Relaxed surfaces of SiGe3In2S2 (P3m1)

Miller indices refer to the conventional cell with roughly a = 3.9 Å, c = 14.5 Å. A slab's termination, or an adsorbate's site, needn't be the most stable one. Unless it was free, the lattice is the bulk crystal's, which may come from another functional.

A (0001) slab (3 Ge, 2 In, 2 S and 1 Si atoms), relaxed in r2SCAN+rVV10 with the first 4 atoms held:
8
Lattice="3.9279 0 0 -1.9639 3.4016 0 0 0 25.8462" pbc="T T F"
Ge 1.964 1.134 10.906
Ge 0 0 11.757
Si 0 0 14.15
Ge 0 2.268 14.935
S 0 2.268 7.166
In 1.964 1.134 8.292
In 0 2.268 17.555
S 1.964 1.134 18.681

A (11-20) slab (18 Ge, 12 In, 12 S and 6 Si atoms), relaxed in r2SCAN+rVV10:
48
Lattice="6.8032 0 0 0 14.5019 0 0 0 24.1596" pbc="T T F"
Ge 0.869 12.723 6.605
Ge 5.896 1.681 6.752
S 1.17 5.515 7.077
S 5.624 8.88 7.071
In 0.835 10.183 7.424
In 5.961 4.232 7.481
Ge 3.018 13.389 7.545
Si 3.773 1.107 7.67
Si 6.76 1.189 9.043
In 4.492 9.728 9.035
Ge 0.076 13.298 9.001
In 2.305 4.705 9.058
S 4.611 5.686 9.085
S 2.183 8.752 9.065
Ge 2.232 2.056 9.218
Ge 4.567 12.382 9.16
Ge 5.68 1.984 11.043
Ge 1.144 12.419 11.028
In 5.683 4.617 11.11
S 1.155 5.712 11.108
S 5.632 8.724 11.096
In 1.114 9.795 11.101
Ge 3.421 13.299 11.149
Si 3.41 1.189 11.153
Si 0.008 1.189 13.007
In 2.281 4.617 13.05
Ge 0.02 13.299 13.011
Ge 2.278 1.984 13.117
S 4.557 5.712 13.052
S 2.231 8.724 13.063
In 4.516 9.795 13.059
Ge 4.546 12.419 13.132
Ge 5.634 2.056 14.941
Ge 1.165 12.382 15
Si 3.359 1.189 15.117
In 5.706 4.705 15.101
S 1.21 5.686 15.075
S 5.584 8.752 15.095
In 1.091 9.728 15.125
Ge 3.477 13.298 15.158
Si 0.372 1.107 16.49
Ge 6.42 13.389 16.615
In 2.559 4.232 16.679
In 4.236 10.183 16.736
S 4.571 5.515 17.083
S 2.222 8.88 17.089
Ge 2.495 1.681 17.407
Ge 4.271 12.723 17.555

A (01-15) slab (15 Ge, 10 In, 10 S and 5 Si atoms), relaxed in r2SCAN+rVV10 with the first 22 atoms held:
40
Lattice="3.9279 0 0 -1.9639 22.3513 0 0 0 28.981" pbc="T T F"
Ge 0 4.73 11.488
S 0 10.609 11.584
In 1.964 9.019 11.701
In 0 18.456 12.866
S 1.964 16.867 12.983
Ge 0 0.39 13.083
Ge 1.964 1.805 13.171
Si 0 5.947 13.557
Ge 1.964 7.319 13.695
S 1.964 13.197 13.791
In 0 11.608 13.908
In 1.964 21.045 15.073
S 0 19.455 15.19
Ge 1.964 2.979 15.29
Ge 0 4.394 15.378
Si 1.964 8.535 15.764
Ge 0 9.907 15.902
S 0 15.786 15.998
In 1.964 14.196 16.115
In 1.964 1.282 17.28
S 1.964 22.043 17.397
Ge 0 5.567 17.497
S 0 5.567 7.171
In 1.964 4.074 7.748
Si 0 0.743 8.649
Ge 1.964 1.997 9.325
S 1.964 8.096 9.346
In 0 6.536 9.567
Ge 1.964 21.79 10.664
Si 1.964 3.36 11.319
Ge 0 20.546 11.276
Ge 1.964 7.008 17.642
Ge 1.964 12.078 17.661
Si 0 10.873 18.22
In 0 3.771 19.415
S 1.964 2.207 19.631
Ge 1.964 8.405 19.683
Ge 0 9.744 20.355
In 1.964 6.296 21.216
S 0 4.785 21.778

A (10-11) slab (12 Ge, 8 In, 8 S and 4 Si atoms), relaxed in r2SCAN+rVV10 with the first 12 atoms held:
32
Lattice="3.9279 0 0 1.9639 14.8955 0 0 0 27.4031" pbc="T T F"
S 1.964 6.665 11.836
Ge 3.928 11.39 11.78
S 3.928 3.49 12.256
Si 3.928 13.72 12.327
In 3.928 7.497 13.196
Ge 1.964 14.225 13.61
Ge 3.928 10.044 13.793
In 3.928 1.882 14.208
S 3.928 5.889 15.148
Ge 1.964 10.613 15.092
S 1.964 2.713 15.568
Si 1.964 12.943 15.638
Ge 3.928 10.661 7.148
In 3.928 1.71 7.985
Ge 1.964 11.826 8.25
S 3.928 8.416 8.319
S 1.964 3.332 8.49
Si 1.964 14.122 9.032
In 1.964 8.44 9.92
Ge 3.928 14.831 10.265
Ge 1.964 10.95 10.521
In 1.964 2.521 10.944
In 1.964 6.839 16.481
Ge 3.928 13.332 16.847
Ge 1.964 9.419 17.161
In 1.964 0.947 17.485
Ge 3.928 10.199 18.42
S 1.964 6.035 18.917
S 3.928 0.958 19.087
Si 3.928 12.544 19.086
In 3.928 7.656 19.498
Ge 1.964 13.602 20.204
